Relaxed surfaces of Ta3N2Au2 (P63/mmc)

Miller indices refer to the conventional cell with roughly a = 2.9 Å, c = 25.1 Å. A slab's termination, or an adsorbate's site, needn't be the most stable one. Unless it was free, the lattice is the bulk crystal's, which may come from another functional.

A (0001) slab (4 Au, 4 N and 6 Ta atoms), relaxed in r2SCAN:
14
Lattice="2.9357 0 0 -1.4678 2.5424 0 0 0 38.2798" pbc="T T F"
Au 1.468 0.847 7.466
Ta 0 0 9.791
N 0 1.695 11.271
Ta 0 0 12.692
N 0 1.695 14.119
Ta 0 0 15.587
Au 1.468 0.847 17.932
Au 0 1.695 20.348
Ta 0 0 22.693
N 1.468 0.847 24.161
Ta 0 0 25.587
N 1.468 0.847 27.009
Ta 0 0 28.489
Au 0 1.695 30.814
